Relaxed point defects in C3ON2F3 (P21/c)

Each is one defect in a periodic cell, named by the atoms that it adds and removes. Nearby atoms may have rearranged, and its site needn't be the most stable one. Unless it was free, the lattice is the bulk crystal's, which may come from another functional.

C in place of one O atom (C37F36N24O11, charge -2), loosely relaxed in r2SCAN+rVV10:
108
Lattice="-1.9047 4.5815 8.4581 10.7264 4.5815 0.0726 1.9047 9.1631 -8.4581" pbc="T T T"
C 2.346 9.467 -7.636
C 8.59 11.298 -7.158
N 3.46 8.895 -7.137
F 7.496 11.9 -6.648
O 10.564 12.52 -6.521
C 9.77 11.478 -6.256
C 3.52 9.416 -5.89
C 2.432 10.289 -5.668
F 5.85 9.654 -5.548
N 11.544 12.514 -5.542
N 10.104 10.794 -5.209
F 5.194 12.35 -5.221
C 4.686 9.092 -5.064
F 4.974 7.754 -4.988
C 11.227 11.481 -4.801
C 1.775 10.891 -4.389
F 8.213 13.272 -4.267
F 8.031 8.612 -4.043
F 4.572 9.529 -3.786
C 1.3 6.546 -3.718
N 2.664 11.797 -3.629
N 1.248 9.884 -3.444
N 2.434 7.214 -3.333
C 7.992 13.857 -3.075
F 7.572 10.487 -3.01
N 0.929 5.57 -2.919
C 7.795 9.172 -2.844
C 2.743 11.238 -2.482
F 6.876 13.292 -2.549
F 6.682 8.616 -2.329
O 9.851 12.52 -2.299
C 2.709 6.616 -2.22
O 9.748 7.894 -2.184
O 2.037 10.142 -2.244
C 9.15 13.652 -2.147
O 1.875 5.606 -1.895
C 8.954 8.939 -1.918
F 4.993 6.313 -1.759
F 4.916 11.056 -1.576
C 3.69 11.627 -1.384
C 3.854 6.874 -1.289
N 10.789 12.518 -1.261
F 3.905 12.959 -1.335
N 10.706 7.878 -1.172
F 4.128 3.678 -1.122
F 4.083 8.185 -1.127
N 9.467 14.357 -1.111
N 10.933 17.204 -1.082
N 9.386 5.1 -0.814
N 9.26 9.596 -0.848
C 10.514 13.629 -0.611
C 10.366 8.901 -0.422
F 3.259 11.215 -0.173
F 3.685 1.787 -0.126
F 3.604 6.328 -0.076
F 7.067 12.064 0.013
F 6.927 16.427 0.092
F 6.859 7.444 0.155
C 0.536 9.44 0.488
C 0.422 4.703 0.658
N 1.624 8.752 0.971
F 6.572 10.189 1.018
N 1.493 3.985 1.127
F 6.4 14.577 1.127
N 0.152 10.46 1.222
C 6.802 11.498 1.206
F 6.387 5.617 1.251
N 0.13 5.785 1.342
C 6.615 6.935 1.385
N -0.185 1.169 1.645
F 5.68 12.051 1.705
F 5.475 7.51 1.831
O 8.814 12.71 1.845
C 1.875 9.42 2.049
C 7.96 11.719 2.145
C 1.815 4.675 2.169
O 8.409 8.357 2.158
C 7.768 7.191 2.3
O 1.062 10.456 2.275
O 1.069 5.773 2.372
F 4.063 5.112 2.583
F 4.118 9.763 2.65
N 9.766 12.716 2.863
N 9.543 8.25 3.012
C 2.973 9.169 3.044
C 2.978 4.474 3.096
N 8.295 6.362 3.131
F 3.204 7.847 3.164
N 8.231 11.091 3.24
C 9.434 7.048 3.506
C 9.376 11.733 3.643
F 2.731 5.018 4.301
F 2.651 9.649 4.257
F 6.343 8.704 4.418
C -0.576 6.755 4.728
F 5.83 5.997 5.192
N 0.539 7.428 5.163
N -0.912 5.706 5.444
F 5.794 10.519 5.502
C 6.085 9.211 5.641
F 4.96 8.608 6.1
C 0.849 6.73 6.209
O 8.079 8.003 6.326
O 0.052 5.685 6.442
F 3.136 6.414 6.623
C 7.234 9.002 6.577
C 2.006 6.942 7.145
C 8.63 9.06 8.125

C in place of one O atom (C37F36N24O11, charge +1, atomic moments summing to 0.6 μB), loosely relaxed in r2SCAN+rVV10:
108
Lattice="-1.9047 4.5815 8.4581 10.7264 4.5815 0.0726 1.9047 9.1631 -8.4581" pbc="T T T"
C 2.164 9.601 -7.901
N 3.298 9.053 -7.351
C 8.882 11.378 -7.409
F 7.762 12.07 -7.108
C 3.849 10.033 -6.69
O 10.676 12.744 -6.537
C 9.952 11.627 -6.38
F 5.505 8.493 -6.056
F 6.006 10.603 -5.898
C 5.01 9.701 -5.786
N 11.581 12.771 -5.477
N 10.256 10.931 -5.335
C 11.289 11.674 -4.811
F 4.596 9.686 -4.495
F 4.838 12.207 -4.28
F 8.144 13.094 -4.052
F 8.138 8.804 -3.994
C 1.318 6.701 -3.708
C 1.191 11.173 -3.668
N 2.395 7.4 -3.22
N 2.278 11.899 -3.242
F 7.704 15.016 -3.102
N 0.992 5.624 -3.027
N 0.911 10.11 -2.95
C 7.874 13.702 -2.881
F 7.609 10.536 -2.773
C 7.863 9.218 -2.745
F 6.707 13.208 -2.413
F 6.755 8.585 -2.323
C 2.703 6.692 -2.185
O 9.896 7.98 -2.242
C 2.635 11.22 -2.197
O 9.732 12.36 -2.08
O 1.934 5.61 -1.998
O 1.884 10.141 -1.956
C 8.991 13.463 -1.906
C 9.026 8.913 -1.825
F 4.989 6.434 -1.721
F 4.894 10.845 -1.655
F 4.325 3.771 -1.539
C 3.832 6.902 -1.214
N 10.839 7.852 -1.244
C 3.778 11.481 -1.249
F 4.042 12.797 -1.179
N 10.696 12.381 -1.071
N 10.581 17.087 -1.07
N 9.166 5.122 -1.005
F 3.991 8.204 -0.937
N 9.339 14.19 -0.897
N 9.288 9.398 -0.649
C 10.413 13.484 -0.415
C 10.418 8.693 -0.331
F 7.39 16.373 -0.167
F 3.588 6.241 -0.059
F 7.172 11.753 -0.06
F 3.37 2.508 -0.033
F 3.466 11.038 -0.018
F 6.857 7.383 0.131
C 0.487 9.346 0.634
C 0.441 4.39 0.825
N 0.026 1.737 0.876
F 6.671 14.658 0.991
F 6.46 5.452 1.071
N 1.547 8.64 1.149
F 6.5 10.037 1.117
N 0.512 5.613 1.248
C 6.83 11.334 1.175
C 6.626 6.764 1.3
N 0.204 10.47 1.253
C 1.089 2.087 1.554
F 5.748 12.031 1.567
N 1.208 3.515 1.658
F 5.483 7.252 1.822
O 8.779 12.602 1.872
O 8.49 8.114 2.083
C 1.883 9.394 2.143
C 7.976 11.557 2.125
C 7.772 6.993 2.247
O 1.148 10.506 2.277
O 1.352 5.564 2.365
C 1.74 4.335 2.565
F 4.136 9.771 2.681
F 4.011 4.45 2.914
N 9.731 12.613 2.885
N 9.449 8.107 3.091
C 2.999 9.199 3.127
N 8.143 6.259 3.245
N 8.285 10.89 3.189
F 3.233 7.889 3.323
C 2.87 4.222 3.586
C 9.391 11.579 3.622
C 9.195 6.987 3.735
F 6.316 8.599 4.23
F 2.687 9.769 4.306
F 2.708 5.179 4.502
C -0.544 6.643 4.709
N 0.538 7.388 5.116
F 5.704 10.46 5.208
C 5.935 9.154 5.397
N -0.836 5.61 5.469
F 4.791 8.563 5.788
C 0.881 6.76 6.189
O 7.791 7.866 6.331
C 7.002 8.956 6.438
O 0.134 5.682 6.473
F 2.996 6.256 7.109
C 1.973 7.121 7.155
C 8.32 9.034 8.024

C in place of one O atom (C37F36N24O11, charge -1, atomic moments summing to 0.7 μB), loosely relaxed in r2SCAN+rVV10:
108
Lattice="-1.9047 4.5815 8.4581 10.7264 4.5815 0.0726 1.9047 9.1631 -8.4581" pbc="T T T"
C 2.355 9.451 -7.633
C 8.579 11.296 -7.155
N 3.473 8.884 -7.128
F 7.491 11.906 -6.646
O 10.555 12.509 -6.488
C 9.756 11.465 -6.241
C 3.543 9.412 -5.892
C 2.462 10.296 -5.689
F 5.861 9.676 -5.506
N 11.531 12.487 -5.507
N 10.083 10.768 -5.2
F 5.194 12.379 -5.235
C 4.708 9.095 -5.052
F 4.988 7.764 -4.974
C 11.206 11.445 -4.781
C 1.84 10.95 -4.446
F 8.163 13.241 -4.228
F 8.01 8.605 -4.03
F 4.54 9.535 -3.773
C 1.28 6.5 -3.702
N 2.719 11.847 -3.688
N 1.353 9.923 -3.486
N 2.399 7.193 -3.308
F 7.561 10.483 -2.995
C 7.916 13.821 -3.039
N 0.939 5.507 -2.913
C 7.776 9.166 -2.832
C 2.803 11.311 -2.548
F 6.79 13.273 -2.536
F 6.658 8.619 -2.318
O 2.066 10.173 -2.328
O 9.807 12.502 -2.28
C 2.706 6.579 -2.216
O 9.721 7.877 -2.161
C 9.069 13.605 -2.099
O 1.902 5.551 -1.905
C 8.935 8.929 -1.905
F 4.997 6.334 -1.762
F 4.911 11.055 -1.557
C 3.714 11.671 -1.399
C 3.854 6.866 -1.285
N 10.771 12.514 -1.271
F 3.943 12.99 -1.339
N 10.683 7.865 -1.155
F 4.14 3.697 -1.13
F 4.037 8.187 -1.138
N 9.417 14.327 -1.086
N 10.97 17.202 -1.096
N 9.4 5.072 -0.809
N 9.251 9.598 -0.846
C 10.492 13.614 -0.609
C 10.355 8.899 -0.418
F 3.204 11.254 -0.228
F 3.688 1.805 -0.136
F 3.619 6.328 -0.07
F 7.059 12.062 0.007
F 6.932 16.427 0.101
F 6.864 7.427 0.184
C 0.527 9.43 0.484
C 0.421 4.714 0.651
N 1.613 8.739 0.963
F 6.575 10.186 1.016
N 1.493 4 1.123
F 6.385 14.577 1.126
N 0.155 10.459 1.209
C 6.797 11.497 1.203
F 6.407 5.603 1.293
N 0.135 5.806 1.322
C 6.621 6.922 1.415
N -0.174 1.161 1.635
F 5.667 12.041 1.692
O 8.8 12.726 1.842
F 5.489 7.498 1.868
C 1.873 9.41 2.039
C 1.827 4.709 2.15
C 7.953 11.728 2.142
O 8.424 8.352 2.17
O 1.082 5.809 2.343
C 7.784 7.186 2.323
O 1.065 10.454 2.258
F 4.078 5.142 2.59
F 4.115 9.757 2.637
N 9.753 12.737 2.858
N 9.558 8.266 3
C 2.972 9.163 3.035
C 2.987 4.508 3.082
N 8.327 6.367 3.159
F 3.203 7.844 3.16
N 8.232 11.098 3.234
C 9.455 7.07 3.51
C 9.371 11.751 3.637
F 2.647 9.652 4.245
F 2.724 5.043 4.29
F 6.364 8.681 4.415
C -0.575 6.775 4.719
F 5.788 5.967 5.23
N 0.535 7.454 5.159
N -0.896 5.718 5.429
F 5.815 10.498 5.501
C 6.101 9.19 5.638
F 4.981 8.583 6.096
C 0.857 6.753 6.199
O 8.116 7.998 6.314
O 0.07 5.697 6.426
F 3.141 6.429 6.615
C 7.254 8.984 6.575
C 2.014 6.963 7.136
C 8.649 9.043 8.12

C in place of one N atom (C37F36N23O12, charge +1), loosely relaxed in r2SCAN+rVV10:
108
Lattice="-1.9047 4.5815 8.4581 10.7264 4.5815 0.0726 1.9047 9.1631 -8.4581" pbc="T T T"
C 2.397 9.437 -7.85
C 8.704 11.467 -7.28
C 2.16 10.315 -6.812
F 7.547 12.009 -6.844
C 3.988 9.309 -6.446
O 10.481 12.849 -6.388
C 9.786 11.704 -6.261
F 6.295 9.602 -6.129
O 3.162 10.243 -5.915
C 5.209 8.994 -5.627
N 11.394 12.854 -5.328
N 10.12 10.982 -5.244
F 5.186 12.351 -5.207
C 11.136 11.728 -4.701
F 5.028 9.422 -4.364
F 8.21 13.478 -4.095
F 8.064 8.601 -4.04
C 1.298 11.004 -3.845
C 1.191 6.754 -3.619
N 2.466 11.658 -3.557
N 2.26 7.487 -3.161
F 7.675 10.514 -3.055
N 0.911 5.678 -2.921
C 7.845 9.198 -2.854
N 0.839 10.215 -2.9
C 7.809 13.897 -2.867
F 6.693 13.218 -2.547
C 2.702 11.221 -2.359
F 6.71 8.7 -2.325
C 2.607 6.794 -2.126
O 9.779 7.887 -2.148
O 9.635 12.544 -2.041
O 1.87 5.698 -1.911
C 8.99 8.943 -1.908
O 1.789 10.344 -1.91
F 4.987 10.972 -1.927
C 8.9 13.65 -1.865
F 4.887 6.502 -1.704
C 3.865 11.534 -1.443
F 4.062 12.857 -1.351
C 3.763 7.045 -1.198
N 10.78 17.217 -1.235
F 4.086 3.771 -1.095
N 10.717 7.866 -1.118
F 3.967 8.362 -1.037
N 10.591 12.552 -1.026
N 9.3 5.152 -0.893
N 9.285 9.605 -0.837
N 9.243 14.373 -0.849
C 10.376 8.906 -0.389
C 10.308 13.653 -0.365
F 3.629 11.041 -0.216
F 3.588 1.913 -0.053
F 7.24 11.811 -0.086
F 3.535 6.49 0.01
F 7.123 16.643 0.015
F 6.652 7.476 0.165
C 0.415 4.715 0.705
C 0.381 9.491 0.696
N 1.695 13.398 0.883
F 6.726 9.999 1.031
F 6.611 14.742 0.965
F 6.116 5.578 1.095
C 6.929 11.324 1.13
N 1.436 3.957 1.237
N 1.438 8.761 1.18
N 0.183 5.849 1.327
O 8.874 6.635 1.311
C 6.478 6.853 1.338
N 0.112 10.594 1.357
F 5.779 11.9 1.524
O 8.676 12.775 1.977
C 7.79 6.814 2.094
F 5.541 7.457 2.054
C 8.021 11.616 2.12
C 1.815 4.706 2.223
N 9.888 6.418 2.21
C 1.787 9.473 2.2
O 1.129 5.849 2.351
O 1.061 10.587 2.381
F 4.08 9.664 2.616
F 3.519 12.253 2.847
F 4.007 5.207 2.859
N 9.603 12.823 3.018
N 8.396 10.901 3.131
C 2.928 4.479 3.21
C 2.925 9.217 3.151
C 9.366 6.549 3.448
N 8.038 6.79 3.366
F 3.063 7.904 3.398
C 9.389 11.695 3.655
F 2.722 9.858 4.317
F 2.544 4.875 4.44
F 6.122 8.785 4.381
C -0.537 6.733 4.727
N 0.496 7.491 5.221
N -0.772 5.615 5.376
F 5.607 6.038 5.519
F 5.697 10.639 5.455
C 5.905 9.318 5.592
F 4.786 8.771 6.103
C 0.867 6.773 6.23
O 7.903 8.047 6.231
O 0.177 5.635 6.396
C 7.081 9.069 6.502
F 3.129 6.478 6.773
C 1.982 7.035 7.206
C 8.524 9.074 7.983

C in place of one N atom (C37F36N23O12, charge -1), loosely relaxed in r2SCAN+rVV10:
108
Lattice="-1.9047 4.5815 8.4581 10.7264 4.5815 0.0726 1.9047 9.1631 -8.4581" pbc="T T T"
C 2.26 9.415 -7.912
C 8.734 11.406 -7.179
F 7.605 11.977 -6.709
C 3.67 9.371 -6.37
O 10.627 12.723 -6.435
O 2.928 10.49 -6.162
C 9.871 11.64 -6.225
F 5.965 9.679 -5.872
C 4.796 9.114 -5.444
N 11.575 12.729 -5.42
F 5.056 7.791 -5.297
F 5.125 12.408 -5.277
N 10.196 10.941 -5.186
C 11.276 11.657 -4.724
F 4.561 9.628 -4.21
F 8.05 13.231 -4.155
F 8.038 8.661 -4.147
C 1.339 6.679 -3.649
C 1.349 11.271 -3.643
N 2.429 7.382 -3.196
N 2.433 11.976 -3.178
F 7.545 10.514 -3.088
C 7.776 13.781 -2.957
N 1.025 5.616 -2.944
C 7.777 9.197 -2.94
N 1.037 10.202 -2.947
F 6.652 8.629 -2.462
F 6.652 13.204 -2.482
O 9.725 7.92 -2.262
C 2.753 6.693 -2.153
O 9.709 12.502 -2.234
C 2.75 11.284 -2.136
C 8.928 8.964 -2.003
C 8.917 13.559 -2.004
O 1.981 5.62 -1.93
O 1.987 10.204 -1.924
F 5.021 6.348 -1.673
F 5.019 10.939 -1.66
N 10.685 7.912 -1.254
C 3.895 6.924 -1.204
C 3.89 11.512 -1.185
N 10.661 12.507 -1.217
N 10.639 17.042 -1.209
F 4.132 3.645 -1.055
N 9.248 5.082 -1.02
F 4.131 8.235 -1.043
F 4.132 12.821 -1.019
N 9.222 14.242 -0.951
N 9.241 9.633 -0.943
C 10.351 8.943 -0.514
C 10.327 13.559 -0.506
F 3.637 1.792 -0.008
F 3.626 6.383 0.001
F 3.629 10.962 0.016
F 7.152 7.368 0.052
F 7.1 11.953 0.071
F 7.095 16.526 0.075
C 0.405 4.757 0.566
C 0.382 9.379 0.572
N 1.525 4.089 0.997
N 1.493 8.697 1.006
N 1.435 13.266 1.046
F 6.656 5.51 1.089
F 6.59 10.101 1.112
F 6.597 14.673 1.121
C 0.049 1.395 1.28
N 0.059 5.798 1.289
C 6.889 6.821 1.254
N 0.04 10.414 1.304
C 6.827 11.413 1.276
F 5.747 7.386 1.718
F 5.705 11.988 1.748
O 8.725 8.184 2.049
O 8.76 12.698 1.984
C 1.822 4.761 2.058
C 1.797 9.372 2.065
C 8.011 7.065 2.219
C 7.972 11.641 2.224
O 1.013 5.806 2.303
O 0.996 10.414 2.315
F 4.087 5.135 2.534
F 4.073 9.701 2.536
C 2.965 4.546 3.008
C 2.944 9.138 3.008
N 9.717 12.7 2.998
N 9.668 8.187 3.071
F 3.172 7.821 3.158
N 8.321 6.373 3.266
N 8.283 10.964 3.279
C 9.382 7.097 3.746
C 9.387 11.653 3.719
F 2.688 5.1 4.208
F 2.68 9.674 4.214
F 6.133 8.646 4.259
C -0.553 6.673 4.795
F 5.629 5.925 5.334
N 0.531 7.379 5.256
F 5.644 10.502 5.307
N -0.86 5.602 5.489
C 5.887 9.188 5.471
F 4.748 8.621 5.939
O 7.774 7.867 6.206
C 0.853 6.679 6.297
C 7.027 8.954 6.412
O 0.09 5.6 6.503
F 3.122 6.342 6.771
C 1.991 6.911 7.25
C 8.441 8.97 7.937

C in place of one F atom (C37F35N24O12, charge +1), loosely relaxed in r2SCAN+rVV10:
108
Lattice="-1.9047 4.5815 8.4581 10.7264 4.5815 0.0726 1.9047 9.1631 -8.4581" pbc="T T T"
C 2.092 9.262 -8.228
C 8.725 11.392 -7.239
C 3.6 9.243 -6.785
F 7.562 11.822 -6.701
O 10.635 12.692 -6.48
O 2.646 10.24 -6.418
C 9.859 11.618 -6.276
C 4.594 8.979 -5.955
N 11.583 12.679 -5.457
N 10.174 10.916 -5.238
F 5.272 12.476 -4.983
C 5.278 9.06 -4.833
C 11.258 11.611 -4.762
F 6.203 9.952 -4.636
F 8.177 13.205 -4.218
F 5.14 8.19 -3.878
F 8.216 8.499 -3.854
C 1.291 6.628 -3.666
C 1.345 11.21 -3.746
N 2.448 11.916 -3.325
N 2.367 7.332 -3.179
N 0.955 5.57 -2.962
N 1.032 10.168 -3.011
C 7.842 13.733 -3.024
F 8.007 10.486 -2.95
C 8.048 9.171 -2.696
F 6.739 13.094 -2.582
C 2.77 11.257 -2.26
F 6.867 8.809 -2.156
O 9.741 12.478 -2.205
C 2.656 6.652 -2.117
O 1.99 10.198 -2
C 8.966 13.56 -2.047
O 1.876 5.583 -1.918
O 9.844 7.732 -1.905
F 5.02 10.833 -1.776
C 9.151 8.862 -1.742
N 10.458 17.067 -1.588
F 4.902 6.303 -1.54
C 3.929 11.498 -1.331
F 4.231 12.801 -1.263
N 10.678 12.523 -1.181
C 3.759 6.887 -1.12
F 3.997 8.2 -0.971
N 9.271 14.303 -1.035
F 4.033 3.627 -0.913
N 10.797 7.727 -0.883
N 9.504 9.587 -0.736
C 10.353 13.62 -0.536
C 10.54 8.849 -0.238
F 3.647 11.052 -0.09
F 3.515 1.717 0.025
F 7.092 7.228 0.027
F 7.155 11.931 0.011
F 3.434 6.36 0.075
F 7.034 16.649 0.077
C 0.405 9.495 0.517
N 1.338 13.264 0.52
C 0.591 4.719 0.812
F 6.681 14.667 0.938
N 1.462 8.79 1.036
N -0.182 1.087 1.118
F 6.59 10.144 1.134
N 0.12 10.622 1.134
F 6.471 5.477 1.186
C 6.88 11.448 1.236
C 6.75 6.787 1.253
N 1.619 4.004 1.37
N 0.316 5.868 1.386
F 5.635 7.438 1.632
F 5.774 12.086 1.696
O 8.645 8.115 1.984
C 1.797 9.541 2.029
O 8.807 12.748 1.952
C 7.882 7.035 2.213
O 1.066 10.659 2.162
C 8.031 11.678 2.178
C 1.952 4.787 2.342
O 1.238 5.918 2.425
F 3.955 10.13 2.68
F 4.161 5.267 2.907
N 9.635 8.105 2.966
C 2.898 9.357 3.027
N 9.748 12.767 2.981
F 3.291 8.083 3.086
N 8.248 6.326 3.231
N 8.341 11.001 3.234
C 3.062 4.614 3.331
C 9.349 7.027 3.659
C 9.425 11.712 3.694
F 5.903 8.724 4.028
F 2.489 9.758 4.249
F 2.708 5.121 4.527
C -0.529 6.715 4.775
F 5.332 10.492 5.192
F 5.633 5.867 5.275
N 0.535 7.416 5.289
C 5.608 9.179 5.258
N -0.834 5.61 5.419
F 4.513 8.535 5.703
O 7.594 7.92 5.884
C 6.763 8.937 6.179
C 0.858 6.678 6.3
O 0.107 5.577 6.447
F 3.114 6.373 6.907
C 1.947 6.9 7.316
N 7.068 9.58 7.258
C 8.193 8.908 7.64

C in place of one F atom (C37F35N24O12, charge -1), loosely relaxed in r2SCAN+rVV10:
108
Lattice="-1.9047 4.5815 8.4581 10.7264 4.5815 0.0726 1.9047 9.1631 -8.4581" pbc="T T T"
C 2.264 9.264 -8.117
C 8.757 11.359 -7.181
C 3.734 8.9 -6.653
F 7.607 11.87 -6.691
O 3.101 10.126 -6.378
O 10.629 12.711 -6.432
C 9.886 11.617 -6.224
C 4.643 8.246 -5.805
N 11.577 12.734 -5.413
N 10.217 10.928 -5.182
F 5.186 12.33 -5.241
C 11.286 11.659 -4.717
C 4.67 8.592 -4.545
F 8.141 13.32 -4.24
F 7.816 8.681 -3.922
F 4.081 9.635 -3.861
C 1.396 11.276 -3.72
C 1.343 6.679 -3.637
F 5.284 7.869 -3.58
F 7.858 10.736 -3.206
N 2.452 12.01 -3.244
N 2.39 7.404 -3.13
N 1.06 5.578 -2.979
N 1.062 10.238 -2.99
C 7.829 13.835 -3.034
C 7.849 9.444 -2.821
F 6.714 13.223 -2.589
O 9.757 8.017 -2.252
O 9.753 12.565 -2.283
C 2.738 11.36 -2.163
C 2.724 6.689 -2.11
F 6.744 9.252 -2.082
C 8.956 13.62 -2.068
C 9.037 9.109 -1.973
O 1.992 5.575 -1.942
O 1.968 10.289 -1.935
F 5.037 11.22 -1.79
F 4.922 6.233 -1.402
N 10.502 17.067 -1.447
N 10.731 7.933 -1.253
C 3.879 11.614 -1.218
N 10.687 12.576 -1.249
N 9.167 5.133 -1.145
C 3.805 6.922 -1.088
F 4.105 3.627 -1.01
F 4.112 8.217 -0.983
N 9.238 14.305 -1.012
N 9.399 9.737 -0.905
F 4.001 12.923 -0.936
C 10.468 8.978 -0.503
C 10.34 13.629 -0.546
F 3.724 10.927 -0.08
F 3.614 1.75 -0.007
F 7.161 7.368 -0.012
F 7.121 11.911 0.04
F 3.392 6.476 0.122
F 7.095 16.527 0.089
C 0.363 9.457 0.544
C 0.535 4.755 0.577
N 1.339 12.98 0.679
N 1.521 8.846 0.95
N 1.608 4.038 1.038
F 6.69 5.489 1.009
N 0.211 1.158 1.111
F 6.602 10.085 1.125
F 6.671 14.624 1.08
C 6.912 6.803 1.183
N 0.219 5.816 1.286
N -0.064 10.42 1.324
C 6.855 11.398 1.261
F 5.778 7.35 1.673
F 5.757 11.998 1.743
O 8.848 8.094 1.886
O 8.805 12.677 1.935
C 1.774 9.497 2.038
C 1.912 4.71 2.098
C 8.06 7.036 2.125
C 8.018 11.623 2.187
O 1.15 5.793 2.318
O 0.882 10.446 2.337
F 4.062 9.777 2.495
F 4.161 5.07 2.614
N 9.798 8.104 2.908
N 9.764 12.682 2.948
C 2.922 9.268 2.98
C 3.034 4.471 3.066
N 8.366 6.365 3.184
F 3.118 7.938 3.153
N 8.334 10.949 3.244
C 9.467 7.058 3.629
C 9.439 11.643 3.678
F 5.99 8.788 4.128
F 2.666 9.81 4.181
F 2.738 5.011 4.266
C -0.514 6.672 4.763
N 0.575 7.361 5.236
F 5.502 10.619 5.223
F 5.646 5.977 5.279
C 5.748 9.309 5.349
N -0.852 5.614 5.462
F 4.636 8.712 5.837
O 7.633 7.964 6.002
C 0.865 6.667 6.288
C 6.906 9.055 6.261
O 0.079 5.604 6.493
F 3.132 6.35 6.794
C 1.987 6.892 7.266
C 8.336 8.967 7.742

C in place of one F atom (C37F35N24O12, charge +2, atomic moments summing to 0.7 μB), loosely relaxed in r2SCAN+rVV10:
108
Lattice="-1.9047 4.5815 8.4581 10.7264 4.5815 0.0726 1.9047 9.1631 -8.4581" pbc="T T T"
C 2.328 9.261 -7.984
C 8.638 11.36 -7.241
F 7.537 11.939 -6.727
O 10.611 12.601 -6.526
C 3.45 9.187 -6.257
O 2.928 10.425 -6.318
C 9.788 11.558 -6.284
N 11.526 12.598 -5.504
N 10.065 10.891 -5.208
F 4.59 7.663 -4.854
C 3.903 8.818 -4.876
C 11.16 11.571 -4.775
F 4.666 9.822 -4.349
F 7.969 8.76 -4.243
F 7.932 13.334 -4.147
C 2.676 8.678 -3.943
C 1.85 11.107 -3.78
C 1.249 6.645 -3.718
N 2.349 7.433 -3.328
N 2.14 9.834 -3.341
F 7.521 10.639 -3.214
N 1.115 5.606 -2.959
C 7.746 9.326 -3.046
N 2.406 12.034 -2.984
C 7.69 13.851 -2.926
F 6.621 8.775 -2.533
O 9.847 12.804 -2.473
F 6.605 13.251 -2.412
C 2.866 6.792 -2.267
O 9.622 7.979 -2.274
C 8.897 9.094 -2.105
O 2.824 10.039 -2.103
O 2.166 5.728 -2.029
F 5.132 6.358 -1.982
C 2.953 11.354 -2.02
C 8.892 13.644 -2.035
N 10.845 12.809 -1.492
C 4.121 6.994 -1.389
N 10.564 7.973 -1.25
F 4.419 8.284 -1.255
N 10.693 16.923 -1.303
F 5.067 11.352 -1.166
N 9.249 9.818 -1.091
F 4.144 3.754 -1.027
C 3.833 11.776 -0.852
N 9.146 14.193 -0.893
F 3.829 13.087 -0.676
C 10.294 9.079 -0.591
C 10.368 13.644 -0.594
F 3.876 6.457 -0.197
F 7.016 16.52 0.04
F 3.571 1.96 0.092
F 7.238 11.914 0.086
F 7.32 7.271 0.182
F 3.424 11.151 0.258
C 0.359 4.895 0.485
C 0.392 9.378 0.532
N 1.452 4.185 0.922
N 1.545 8.729 0.91
N 0.251 1.302 0.983
F 6.489 14.64 1.034
F 6.691 10.054 1.108
F 6.832 5.399 1.204
N 0.055 5.955 1.202
N 1.246 13.011 1.2
C 6.903 11.37 1.269
C 7.056 6.707 1.376
N -0.019 10.312 1.356
F 5.741 11.934 1.674
F 5.946 7.273 1.873
C 1.789 4.868 1.968
C 1.802 9.306 2.039
O 8.714 12.743 2.077
O 1.022 5.941 2.208
O 8.862 8.11 2.231
C 8.23 6.92 2.313
C 7.996 11.628 2.264
O 0.93 10.271 2.372
F 4.071 5.129 2.458
F 4.042 9.746 2.588
C 2.927 4.59 2.913
F 3.106 3.262 3.048
F 3.26 7.766 3.049
C 2.95 9.066 2.986
N 9.657 12.767 3.101
N 8.73 6.122 3.204
N 9.868 8.095 3.16
N 8.345 10.925 3.291
C 9.75 6.889 3.697
C 9.39 11.671 3.775
F 2.666 5.108 4.131
F 6.241 8.598 4.155
F 2.616 9.499 4.222
C -0.549 6.713 4.854
F 5.8 10.48 5.184
N 0.494 7.466 5.337
C 5.985 9.162 5.349
F 5.525 5.997 5.399
N -0.823 5.626 5.535
F 4.84 8.636 5.829
O 7.86 7.786 6.113
C 7.119 8.894 6.305
C 0.834 6.777 6.375
O 0.112 5.664 6.569
F 3.078 6.394 6.894
C 1.967 7.024 7.329
N 7.451 9.584 7.344
C 8.502 8.851 7.83
